Relaxed structures from a DFT study of the N vacancy at the inversion domain boundary of the type IDB* on (10-10) in GaN (P63mc)

They can include metastable forms and reference structures, such as a clean host or a free molecule. Learned potentials proposed many of the starting structures, and made any amorphous part.

A guest at one site (Ga144N143, charge +1), relaxed in r2SCAN:
287
Lattice="9.551 0 0 0 10.3685 0 0 0 33.1744" pbc="T T T"
N 0.006 3.19 0.897
N 3.177 3.19 0.897
N 6.367 3.191 0.88
Ga 3.192 5.146 0.868
Ga 6.367 5.146 0.867
Ga 9.542 5.146 0.868
N 0.003 8.371 0.879
N 3.18 8.371 0.879
N 6.367 8.373 0.877
Ga 3.19 10.324 0.869
Ga 6.367 10.323 0.866
Ga 9.544 10.324 0.869
N 1.591 0.603 1.806
N 4.776 0.595 1.794
N 7.958 0.595 1.794
Ga 1.591 2.537 1.773
Ga 4.781 2.543 1.786
Ga 7.953 2.543 1.786
N 1.591 5.761 1.801
N 4.775 5.782 1.795
N 7.959 5.782 1.795
Ga 1.591 7.738 1.788
Ga 4.777 7.736 1.789
Ga 7.957 7.736 1.789
N 4.761 3.191 3.627
N 7.973 3.191 3.627
Ga 4.782 5.148 3.627
Ga 7.952 5.148 3.627
Ga 1.591 5.197 3.636
N 1.591 8.363 3.632
N 4.773 8.373 3.633
N 7.961 8.373 3.633
Ga 1.591 10.313 3.634
Ga 4.778 10.328 3.628
Ga 7.956 10.328 3.628
N 0.009 0.607 4.542
N 3.173 0.607 4.542
N 6.367 0.597 4.547
Ga -0.001 2.544 4.544
Ga 3.184 2.544 4.544
N 0.001 5.764 4.549
N 3.181 5.764 4.549
N 6.367 5.78 4.549
Ga 3.186 7.736 4.547
Ga 6.367 7.734 4.548
Ga 9.548 7.736 4.547
Ga 6.367 2.541 4.551
N 0.012 3.202 6.362
N 3.171 3.202 6.362
N 6.367 3.203 6.375
Ga 0.001 5.149 6.415
Ga 3.182 5.149 6.415
Ga 6.367 5.149 6.404
N 0 8.385 6.378
N 3.183 8.386 6.378
N 6.367 8.385 6.382
Ga 0.002 10.331 6.409
Ga 3.181 10.331 6.409
Ga 6.367 10.328 6.403
N 1.592 0.591 7.279
N 4.774 0.594 7.272
N 7.96 0.594 7.272
Ga 1.592 2.567 7.28
Ga 4.777 2.571 7.27
Ga 7.957 2.571 7.27
N 1.592 5.777 7.28
N 4.774 5.775 7.277
N 7.96 5.775 7.277
Ga 1.591 7.76 7.28
Ga 4.776 7.759 7.279
Ga 7.958 7.759 7.279
Ga 1.592 0.66 9.238
Ga 4.774 0.662 9.232
Ga 7.96 0.662 9.232
N 1.591 2.643 9.211
N 4.772 2.645 9.205
N 7.962 2.645 9.205
Ga 1.592 5.849 9.239
Ga 4.775 5.847 9.236
Ga 7.959 5.847 9.236
N 1.591 7.829 9.215
N 4.775 7.827 9.214
N 7.959 7.827 9.214
N 3.184 0.031 10.11
N 6.367 0.032 10.107
N 9.55 0.031 10.11
Ga 0 3.272 10.105
Ga 3.183 3.272 10.105
Ga 6.367 3.271 10.099
N 0 5.215 10.111
N 3.183 5.215 10.111
N 6.367 5.215 10.11
Ga 3.184 8.455 10.107
Ga 6.367 8.455 10.105
Ga 9.55 8.455 10.107
N -0.001 2.631 11.941
N 3.184 2.631 11.941
N 6.367 2.632 11.938
N 0 7.816 11.944
N 3.183 7.816 11.944
N 6.367 7.816 11.943
Ga -0.001 0.682 11.962
Ga 3.184 0.682 11.962
Ga 6.367 0.682 11.96
Ga -0.001 5.866 11.963
Ga 3.184 5.866 11.963
Ga 6.367 5.866 11.961
N 1.591 0.038 12.864
N 4.776 0.038 12.863
N 7.958 0.038 12.863
Ga 1.592 3.267 12.868
Ga 4.776 3.267 12.867
Ga 7.958 3.267 12.867
N 1.591 5.222 12.864
N 4.776 5.222 12.864
N 7.958 5.222 12.864
Ga 1.592 8.452 12.87
Ga 4.776 8.452 12.869
Ga 7.959 8.452 12.869
Ga 1.592 0.676 14.711
Ga 4.776 0.676 14.71
Ga 7.959 0.676 14.71
N 1.592 2.629 14.701
N 4.776 2.629 14.7
N 7.959 2.629 14.7
Ga 1.592 5.86 14.711
Ga 4.775 5.86 14.711
Ga 7.959 5.86 14.711
N 1.592 7.813 14.703
N 4.775 7.813 14.702
N 7.959 7.813 14.702
N -0.001 0.036 15.622
N 3.184 0.036 15.622
N 6.367 0.036 15.622
Ga -0.001 3.267 15.625
Ga 3.184 3.267 15.625
Ga 6.367 3.267 15.625
N 0 5.22 15.622
N 3.183 5.22 15.622
N 6.367 5.22 15.622
Ga 0 8.451 15.626
Ga 3.183 8.451 15.626
Ga 6.367 8.451 15.626
Ga 0 0.675 17.465
Ga 3.183 0.675 17.465
Ga 6.367 0.675 17.465
N 0 2.628 17.46
N 3.183 2.628 17.46
N 6.367 2.628 17.46
Ga 0 5.859 17.465
Ga 3.183 5.859 17.465
Ga 6.367 5.859 17.465
N 0 7.812 17.461
N 3.183 7.812 17.461
N 6.367 7.812 17.461
N 1.592 0.036 18.38
N 4.775 0.036 18.38
N 7.959 0.036 18.38
Ga 1.591 3.267 18.38
Ga 4.775 3.267 18.38
Ga 7.959 3.267 18.38
N 1.591 5.22 18.38
N 4.775 5.22 18.381
N 7.959 5.22 18.381
Ga 1.592 8.452 18.38
Ga 4.775 8.452 18.381
Ga 7.959 8.452 18.381
Ga 1.591 0.674 20.222
Ga 4.775 0.674 20.222
Ga 7.959 0.674 20.222
N 1.591 2.628 20.219
N 4.775 2.628 20.219
N 7.959 2.628 20.219
Ga 1.591 5.858 20.222
Ga 4.775 5.858 20.222
Ga 7.959 5.858 20.222
N 1.591 7.812 20.219
N 4.775 7.812 20.219
N 7.959 7.812 20.219
N 0 0.038 21.139
N 3.183 0.038 21.139
N 6.367 0.038 21.139
Ga 0 3.272 21.13
Ga 3.183 3.272 21.13
Ga 6.367 3.272 21.13
N 0 5.222 21.139
N 3.183 5.222 21.139
N 6.367 5.222 21.139
Ga 0 8.456 21.129
Ga 3.183 8.456 21.129
Ga 6.367 8.456 21.129
Ga 0 0.677 22.984
Ga 3.183 0.677 22.984
Ga 6.367 0.677 22.984
N -0.001 2.621 22.974
N 3.183 2.621 22.974
N 6.367 2.621 22.974
Ga 0 5.861 22.985
Ga 3.183 5.861 22.985
Ga 6.367 5.861 22.985
N 0 7.805 22.973
N 3.183 7.805 22.973
N 6.367 7.805 22.973
N 1.591 0.049 23.869
N 4.775 0.049 23.869
N 7.959 0.049 23.869
Ga 1.591 3.252 23.857
Ga 4.775 3.252 23.857
Ga 7.959 3.252 23.857
N 1.591 5.233 23.869
N 4.775 5.233 23.87
N 7.959 5.233 23.87
Ga 1.591 8.436 23.856
Ga 4.775 8.437 23.856
Ga 7.959 8.437 23.856
N 1.591 3.187 25.809
N 4.776 3.187 25.81
N 7.958 3.187 25.81
Ga 1.591 5.168 25.811
Ga 4.775 5.168 25.811
Ga 7.959 5.168 25.811
N 1.591 8.371 25.808
N 4.775 8.371 25.808
N 7.959 8.371 25.808
Ga 1.591 10.352 25.81
Ga 4.775 10.352 25.811
Ga 7.959 10.352 25.811
N 0 0.613 26.705
N 3.183 0.613 26.705
N 6.367 0.613 26.706
Ga 0 2.558 26.683
Ga 3.183 2.558 26.683
Ga 6.367 2.558 26.685
N 0 5.797 26.705
N 3.183 5.797 26.705
N 6.367 5.797 26.706
Ga 0 7.742 26.682
Ga 3.183 7.742 26.681
Ga 6.367 7.742 26.682
N 0 3.194 28.541
N 3.183 3.194 28.541
N 6.367 3.194 28.544
Ga 0 5.144 28.537
Ga 3.183 5.144 28.537
Ga 6.367 5.144 28.538
N 0 8.378 28.538
N 3.183 8.378 28.538
N 6.367 8.379 28.539
Ga 0 10.328 28.537
Ga 3.183 10.328 28.537
Ga 6.367 10.328 28.538
Ga 1.591 2.556 29.445
Ga 4.774 2.556 29.448
Ga 7.96 2.556 29.448
Ga 1.591 7.74 29.444
Ga 4.775 7.741 29.445
Ga 7.959 7.741 29.445
N 1.591 0.602 29.459
N 4.774 0.602 29.459
N 7.96 0.602 29.459
N 1.591 5.786 29.459
N 4.774 5.786 29.459
N 7.959 5.786 29.459
N 1.591 3.192 31.301
N 4.772 3.192 31.304
N 7.962 3.192 31.304
Ga 1.591 5.145 31.286
Ga 4.775 5.146 31.287
Ga 7.959 5.146 31.287
N 1.591 8.375 31.295
N 4.774 8.376 31.296
N 7.96 8.376 31.296
Ga 1.591 10.326 31.286
Ga 4.776 10.328 31.286
Ga 7.958 10.328 31.286
N 0.001 0.598 32.218
N 3.182 0.598 32.218
N 6.367 0.599 32.214
Ga 0.003 2.548 32.202
Ga 3.18 2.548 32.202
Ga 6.367 2.55 32.205
N 0.001 5.782 32.218
N 3.182 5.782 32.218
N 6.367 5.783 32.214
Ga 0 7.737 32.202
Ga 3.183 7.737 32.202
Ga 6.367 7.736 32.203

A guest at one site (Ga144N143, charge +1), relaxed in r2SCAN:
287
Lattice="9.551 0 0 0 10.3685 0 0 0 33.1744" pbc="T T T"
N 0.003 3.171 0.877
N 3.181 3.171 0.877
N 6.368 3.188 0.876
Ga 3.185 5.146 0.871
Ga 6.368 5.145 0.87
Ga 9.55 5.146 0.871
N 0.01 8.385 0.882
N 3.174 8.385 0.882
N 6.368 8.374 0.877
Ga 3.19 10.324 0.87
Ga 6.368 10.321 0.866
Ga 9.545 10.323 0.87
N 4.763 0.598 1.797
N 7.972 0.598 1.797
Ga 1.592 2.589 1.791
Ga 4.783 2.554 1.799
Ga 7.953 2.554 1.799
N 1.592 5.773 1.793
N 4.773 5.781 1.791
N 7.962 5.78 1.791
Ga 1.592 7.721 1.792
Ga 4.779 7.734 1.798
Ga 7.956 7.734 1.798
N 1.592 3.171 3.623
N 4.776 3.192 3.629
N 7.959 3.192 3.629
Ga 1.592 5.148 3.637
Ga 4.777 5.147 3.637
Ga 7.958 5.147 3.637
N 1.592 8.383 3.618
N 4.777 8.374 3.63
N 7.959 8.374 3.63
Ga 4.782 10.323 3.64
Ga 7.954 10.323 3.64
Ga 1.592 10.32 3.654
N 0.006 0.6 4.527
N 3.178 0.6 4.527
N 6.368 0.601 4.544
N 0.004 5.781 4.545
N 3.181 5.781 4.545
N 6.368 5.783 4.548
Ga 3.19 7.731 4.549
Ga 9.545 7.731 4.549
Ga 3.192 2.552 4.55
Ga 6.368 2.552 4.551
Ga 9.543 2.552 4.55
Ga 6.368 7.73 4.552
N 0.002 3.203 6.376
N 3.183 3.203 6.376
N 6.368 3.204 6.38
Ga 0.001 5.149 6.407
Ga 3.184 5.149 6.407
Ga 6.368 5.149 6.406
N 0.002 8.387 6.377
N 3.182 8.387 6.377
N 6.368 8.388 6.381
Ga 0.003 10.328 6.408
Ga 3.181 10.328 6.408
Ga 6.368 10.331 6.404
N 1.592 0.595 7.271
N 4.773 0.596 7.267
N 7.962 0.596 7.267
Ga 1.592 2.577 7.277
Ga 4.776 2.578 7.277
Ga 7.959 2.578 7.277
N 1.592 5.776 7.277
N 4.775 5.778 7.276
N 7.96 5.778 7.276
Ga 1.592 7.756 7.278
Ga 4.776 7.758 7.278
Ga 7.959 7.758 7.278
Ga 1.592 0.661 9.232
Ga 4.775 0.661 9.229
Ga 7.961 0.661 9.229
N 1.592 2.641 9.213
N 4.775 2.641 9.212
N 7.96 2.641 9.212
Ga 1.592 5.844 9.234
Ga 4.776 5.845 9.233
Ga 7.96 5.845 9.233
N 1.592 7.826 9.214
N 4.775 7.826 9.214
N 7.96 7.826 9.214
N 0 0.029 10.108
N 3.184 0.029 10.108
N 6.368 0.03 10.105
Ga 0 3.269 10.104
Ga 3.184 3.269 10.104
Ga 6.368 3.269 10.103
N 0 5.213 10.111
N 3.184 5.213 10.111
N 6.368 5.213 10.109
Ga 0 8.453 10.105
Ga 3.184 8.453 10.105
Ga 6.368 8.453 10.103
N 0 2.63 11.943
N 3.184 2.63 11.943
N 6.368 2.63 11.942
N 0 7.814 11.944
N 3.184 7.814 11.944
N 6.368 7.814 11.943
Ga 0 0.68 11.959
Ga 3.184 0.68 11.959
Ga 6.368 0.68 11.957
Ga 0 5.864 11.96
Ga 3.184 5.864 11.96
Ga 6.368 5.864 11.959
N 1.592 0.036 12.863
N 4.776 0.036 12.862
N 7.959 0.036 12.862
Ga 1.592 3.266 12.867
Ga 4.776 3.266 12.867
Ga 7.959 3.266 12.867
N 1.592 5.22 12.864
N 4.776 5.22 12.864
N 7.959 5.22 12.864
Ga 1.592 8.45 12.867
Ga 4.776 8.45 12.867
Ga 7.959 8.45 12.867
Ga 1.592 0.675 14.708
Ga 4.776 0.675 14.708
Ga 7.959 0.675 14.708
N 1.592 2.628 14.702
N 4.776 2.628 14.702
N 7.959 2.628 14.702
Ga 1.592 5.859 14.709
Ga 4.776 5.859 14.709
Ga 7.959 5.859 14.709
N 1.592 7.812 14.702
N 4.776 7.812 14.702
N 7.959 7.812 14.702
N 0 0.036 15.621
N 3.184 0.036 15.621
N 6.368 0.036 15.621
Ga 0 3.266 15.624
Ga 3.184 3.266 15.624
Ga 6.368 3.266 15.624
N 0 5.22 15.622
N 3.184 5.22 15.622
N 6.368 5.22 15.622
Ga 0 8.451 15.624
Ga 3.184 8.451 15.624
Ga 6.368 8.451 15.624
Ga 0 0.674 17.463
Ga 3.184 0.674 17.463
Ga 6.368 0.674 17.463
N 0 2.628 17.46
N 3.184 2.628 17.46
N 6.368 2.628 17.46
Ga 0 5.859 17.463
Ga 3.184 5.859 17.463
Ga 6.368 5.859 17.463
N 0 7.812 17.46
N 3.184 7.812 17.46
N 6.368 7.812 17.46
N 1.592 0.036 18.38
N 4.776 0.036 18.38
N 7.959 0.036 18.38
Ga 1.592 3.268 18.378
Ga 4.776 3.268 18.378
Ga 7.959 3.268 18.378
N 1.592 5.221 18.38
N 4.776 5.221 18.38
N 7.959 5.221 18.38
Ga 1.592 8.452 18.378
Ga 4.776 8.452 18.378
Ga 7.959 8.452 18.378
Ga 1.592 0.674 20.22
Ga 4.776 0.675 20.22
Ga 7.959 0.675 20.22
N 1.592 2.629 20.219
N 4.776 2.629 20.219
N 7.959 2.629 20.219
Ga 1.592 5.859 20.22
Ga 4.776 5.859 20.219
Ga 7.959 5.859 20.219
N 1.592 7.813 20.219
N 4.776 7.813 20.219
N 7.959 7.813 20.219
N 0 0.039 21.14
N 3.184 0.039 21.14
N 6.368 0.039 21.139
Ga 0 3.273 21.127
Ga 3.184 3.273 21.127
Ga 6.368 3.273 21.127
N 0 5.223 21.139
N 3.184 5.223 21.139
N 6.368 5.223 21.139
Ga 0 8.457 21.127
Ga 3.184 8.457 21.127
Ga 6.368 8.457 21.127
Ga 0 0.678 22.983
Ga 3.184 0.678 22.983
Ga 6.368 0.678 22.983
N 0 2.622 22.973
N 3.184 2.622 22.973
N 6.368 2.622 22.973
Ga 0 5.862 22.982
Ga 3.184 5.862 22.982
Ga 6.368 5.862 22.982
N 0 7.807 22.973
N 3.184 7.807 22.973
N 6.368 7.807 22.973
N 1.592 0.051 23.87
N 4.776 0.051 23.871
N 7.959 0.051 23.871
Ga 1.592 3.254 23.854
Ga 4.776 3.254 23.854
Ga 7.959 3.254 23.854
N 1.592 5.235 23.869
N 4.776 5.235 23.869
N 7.959 5.235 23.869
Ga 1.592 8.438 23.854
Ga 4.776 8.438 23.855
Ga 7.959 8.438 23.855
N 1.592 3.187 25.808
N 4.776 3.187 25.808
N 7.959 3.187 25.808
Ga 1.592 5.169 25.808
Ga 4.776 5.169 25.808
Ga 7.959 5.169 25.808
N 1.592 8.372 25.808
N 4.776 8.372 25.809
N 7.959 8.372 25.809
Ga 1.592 10.353 25.809
Ga 4.776 10.353 25.811
Ga 7.959 10.353 25.811
N 0 0.614 26.706
N 3.184 0.614 26.706
N 6.368 0.613 26.71
Ga 0 2.559 26.679
Ga 3.184 2.559 26.679
Ga 6.368 2.559 26.681
N 0 5.798 26.704
N 3.184 5.798 26.704
N 6.368 5.798 26.705
Ga 0 7.742 26.68
Ga 3.184 7.742 26.68
Ga 6.368 7.743 26.682
N 0 3.194 28.538
N 3.184 3.194 28.538
N 6.368 3.194 28.54
Ga 0 5.144 28.535
Ga 3.184 5.144 28.535
Ga 6.368 5.144 28.536
N 0 8.379 28.539
N 3.184 8.379 28.539
N 6.368 8.379 28.542
Ga 0 10.328 28.536
Ga 3.184 10.328 28.536
Ga 6.368 10.328 28.541
Ga 1.592 2.558 29.44
Ga 4.775 2.558 29.444
Ga 7.96 2.558 29.444
Ga 1.592 7.739 29.44
Ga 4.775 7.74 29.445
Ga 7.96 7.74 29.445
N 1.592 0.603 29.461
N 4.772 0.602 29.466
N 7.963 0.602 29.466
N 1.592 5.786 29.457
N 4.775 5.786 29.458
N 7.96 5.786 29.458
N 1.592 3.193 31.294
N 4.775 3.191 31.298
N 7.961 3.191 31.298
Ga 1.592 5.147 31.284
Ga 4.777 5.145 31.286
Ga 7.958 5.145 31.286
N 1.592 8.374 31.294
N 4.774 8.376 31.3
N 7.961 8.376 31.299
Ga 1.592 10.322 31.281
Ga 4.779 10.325 31.291
Ga 7.956 10.325 31.291
N 0.013 0.6 32.229
N 3.171 0.6 32.229
N 6.368 0.599 32.218
Ga 0.002 2.555 32.196
Ga 3.182 2.555 32.196
Ga 6.368 2.554 32.206
N 0.001 5.782 32.217
N 3.183 5.782 32.217
N 6.368 5.781 32.213
Ga 0.002 7.735 32.201
Ga 3.182 7.736 32.201
Ga 6.368 7.732 32.206

A guest at one site (Ga144N143, charge +1), relaxed in r2SCAN:
287
Lattice="9.551 0 0 0 10.3685 0 0 0 33.1744" pbc="T T T"
N 3.171 3.19 0.87
N 6.38 3.19 0.87
Ga 3.19 5.146 0.867
Ga 6.36 5.146 0.867
Ga 0 5.185 0.875
N 0 8.363 0.874
N 3.181 8.372 0.876
N 6.37 8.372 0.876
Ga 0 10.312 0.874
Ga 3.187 10.325 0.868
Ga 6.364 10.325 0.868
N 1.582 0.607 1.785
N 4.775 0.596 1.79
N 7.968 0.607 1.785
Ga 1.598 2.545 1.796
Ga 4.775 2.543 1.8
Ga 7.952 2.545 1.796
N 1.589 5.762 1.79
N 4.775 5.779 1.791
N 7.962 5.762 1.79
Ga 1.593 7.738 1.795
Ga 4.775 7.736 1.796
Ga 7.957 7.738 1.795
N 1.579 3.192 3.611
N 4.775 3.192 3.623
N 7.972 3.192 3.611
Ga 1.59 5.149 3.647
Ga 4.775 5.148 3.638
Ga 7.961 5.149 3.647
N 1.591 8.374 3.625
N 4.775 8.374 3.628
N 7.96 8.374 3.625
Ga 1.589 10.329 3.643
Ga 4.775 10.326 3.637
Ga 7.961 10.329 3.643
N 0 0.598 4.548
N 3.182 0.599 4.542
N 6.369 0.599 4.542
Ga 3.186 2.545 4.544
Ga 6.364 2.545 4.544
N 0 5.785 4.548
N 3.182 5.783 4.544
N 6.368 5.783 4.544
Ga 3.185 7.734 4.549
Ga 6.366 7.734 4.549
Ga 0 2.543 4.553
Ga 0 7.735 4.551
N 0 3.204 6.375
N 3.18 3.204 6.37
N 6.371 3.204 6.37
Ga 3.183 5.15 6.405
Ga 6.367 5.15 6.405
Ga 0 5.15 6.41
N 0 8.387 6.38
N 3.183 8.388 6.379
N 6.368 8.388 6.379
Ga 0 10.331 6.41
Ga 3.183 10.332 6.405
Ga 6.368 10.332 6.405
N 1.592 0.595 7.275
N 4.775 0.596 7.272
N 7.959 0.595 7.275
Ga 1.592 2.575 7.276
Ga 4.775 2.576 7.271
Ga 7.959 2.575 7.276
N 1.592 5.778 7.277
N 4.775 5.778 7.275
N 7.958 5.778 7.277
Ga 1.592 7.76 7.278
Ga 4.775 7.76 7.277
Ga 7.959 7.76 7.278
Ga 1.592 0.662 9.232
Ga 4.775 0.663 9.23
Ga 7.959 0.662 9.232
N 1.592 2.644 9.212
N 4.775 2.645 9.208
N 7.959 2.644 9.212
Ga 1.592 5.846 9.234
Ga 4.775 5.846 9.232
Ga 7.959 5.846 9.234
N 1.592 7.827 9.215
N 4.775 7.827 9.214
N 7.959 7.827 9.215
N 0 0.031 10.11
N 3.184 0.031 10.109
N 6.366 0.031 10.109
Ga 0 3.271 10.103
Ga 3.184 3.271 10.102
Ga 6.367 3.271 10.102
N 0 5.215 10.111
N 3.184 5.215 10.111
N 6.367 5.215 10.111
Ga 0 8.455 10.104
Ga 3.184 8.455 10.104
Ga 6.367 8.455 10.104
N 0 2.631 11.943
N 3.184 2.631 11.942
N 6.367 2.631 11.942
N 0 7.816 11.945
N 3.184 7.816 11.944
N 6.367 7.816 11.944
Ga 0 0.682 11.959
Ga 3.184 0.681 11.959
Ga 6.367 0.681 11.959
Ga 0 5.866 11.96
Ga 3.184 5.866 11.96
Ga 6.367 5.866 11.96
N 1.592 0.037 12.864
N 4.775 0.037 12.864
N 7.959 0.037 12.864
Ga 1.592 3.267 12.866
Ga 4.775 3.267 12.866
Ga 7.959 3.267 12.866
N 1.592 5.222 12.865
N 4.775 5.222 12.865
N 7.959 5.222 12.865
Ga 1.592 8.452 12.867
Ga 4.775 8.452 12.867
Ga 7.959 8.452 12.867
Ga 1.592 0.676 14.708
Ga 4.775 0.676 14.708
Ga 7.959 0.676 14.708
N 1.592 2.629 14.702
N 4.775 2.629 14.702
N 7.959 2.629 14.702
Ga 1.592 5.86 14.708
Ga 4.775 5.86 14.708
Ga 7.959 5.86 14.708
N 1.592 7.813 14.703
N 4.775 7.813 14.703
N 7.959 7.813 14.703
N 0 0.036 15.623
N 3.184 0.036 15.623
N 6.367 0.036 15.623
Ga 0 3.267 15.623
Ga 3.184 3.267 15.624
Ga 6.367 3.267 15.624
N 0 5.221 15.623
N 3.184 5.221 15.623
N 6.367 5.221 15.623
Ga 0 8.452 15.624
Ga 3.184 8.452 15.624
Ga 6.367 8.452 15.624
Ga 0 0.675 17.462
Ga 3.184 0.675 17.462
Ga 6.367 0.675 17.462
N 0 2.628 17.461
N 3.184 2.628 17.461
N 6.367 2.628 17.461
Ga 0 5.859 17.463
Ga 3.184 5.859 17.463
Ga 6.367 5.859 17.463
N 0 7.813 17.461
N 3.184 7.813 17.461
N 6.367 7.813 17.461
N 1.592 0.037 18.381
N 4.775 0.037 18.381
N 7.959 0.037 18.381
Ga 1.592 3.268 18.378
Ga 4.775 3.268 18.378
Ga 7.959 3.268 18.378
N 1.592 5.221 18.381
N 4.775 5.221 18.381
N 7.959 5.221 18.381
Ga 1.592 8.452 18.378
Ga 4.775 8.452 18.378
Ga 7.959 8.452 18.378
Ga 1.592 0.675 20.219
Ga 4.775 0.674 20.219
Ga 7.959 0.674 20.219
N 1.592 2.629 20.22
N 4.775 2.629 20.22
N 7.959 2.629 20.22
Ga 1.592 5.859 20.22
Ga 4.775 5.859 20.22
Ga 7.959 5.859 20.22
N 1.592 7.813 20.22
N 4.775 7.813 20.22
N 7.959 7.813 20.22
N 0 0.038 21.14
N 3.184 0.038 21.14
N 6.367 0.038 21.14
Ga 0 3.273 21.127
Ga 3.184 3.273 21.128
Ga 6.367 3.273 21.128
N 0 5.223 21.14
N 3.184 5.223 21.14
N 6.367 5.223 21.14
Ga 0 8.457 21.127
Ga 3.184 8.457 21.127
Ga 6.367 8.457 21.127
Ga 0 0.678 22.982
Ga 3.184 0.678 22.982
Ga 6.367 0.678 22.982
N 0 2.622 22.975
N 3.184 2.622 22.975
N 6.367 2.622 22.975
Ga 0 5.862 22.982
Ga 3.184 5.862 22.983
Ga 6.367 5.862 22.983
N 0 7.806 22.973
N 3.184 7.806 22.974
N 6.367 7.806 22.974
N 1.592 0.05 23.87
N 4.775 0.05 23.87
N 7.959 0.05 23.87
Ga 1.592 3.253 23.855
Ga 4.775 3.253 23.857
Ga 7.959 3.253 23.855
N 1.592 5.234 23.87
N 4.775 5.234 23.871
N 7.959 5.234 23.87
Ga 1.592 8.438 23.853
Ga 4.775 8.438 23.854
Ga 7.959 8.438 23.853
N 1.592 3.187 25.811
N 4.775 3.188 25.814
N 7.959 3.187 25.811
Ga 1.592 5.169 25.808
Ga 4.775 5.169 25.81
Ga 7.959 5.169 25.808
N 1.592 8.371 25.808
N 4.775 8.372 25.809
N 7.959 8.371 25.808
Ga 1.592 10.352 25.808
Ga 4.775 10.353 25.809
Ga 7.959 10.352 25.808
N 0 0.613 26.706
N 3.183 0.613 26.706
N 6.368 0.613 26.706
Ga 0 2.557 26.68
Ga 3.182 2.557 26.683
Ga 6.368 2.557 26.683
N 0 5.797 26.706
N 3.183 5.797 26.706
N 6.368 5.797 26.706
Ga 0 7.741 26.678
Ga 3.183 7.742 26.68
Ga 6.367 7.742 26.68
N 0 3.193 28.543
N 3.18 3.193 28.547
N 6.37 3.193 28.547
Ga 0 5.144 28.535
Ga 3.184 5.144 28.536
Ga 6.367 5.144 28.536
N 0 8.376 28.538
N 3.183 8.377 28.539
N 6.368 8.377 28.539
Ga 0 10.324 28.535
Ga 3.184 10.326 28.535
Ga 6.367 10.326 28.535
Ga 1.588 2.55 29.443
Ga 4.775 2.553 29.446
Ga 7.962 2.55 29.443
Ga 1.591 7.739 29.443
Ga 4.775 7.739 29.443
Ga 7.959 7.739 29.443
N 1.59 0.6 29.461
N 4.775 0.6 29.456
N 7.961 0.6 29.461
N 1.59 5.783 29.46
N 4.775 5.785 29.456
N 7.96 5.783 29.46
N 1.586 3.191 31.315
N 4.775 3.191 31.297
N 7.965 3.191 31.315
Ga 1.6 5.146 31.285
Ga 4.775 5.146 31.284
Ga 7.951 5.146 31.285
N 1.588 8.372 31.296
N 4.775 8.373 31.294
N 7.962 8.372 31.296
Ga 1.598 10.325 31.287
Ga 4.775 10.323 31.283
Ga 7.953 10.325 31.287
N 0 0.605 32.224
N 3.184 0.595 32.211
N 6.366 0.595 32.211
Ga 0 2.541 32.194
Ga 3.189 2.543 32.203
Ga 6.361 2.543 32.203
N 0 5.762 32.218
N 3.184 5.782 32.212
N 6.367 5.782 32.212
Ga 0 7.738 32.206
Ga 3.185 7.737 32.206
Ga 6.366 7.737 32.206
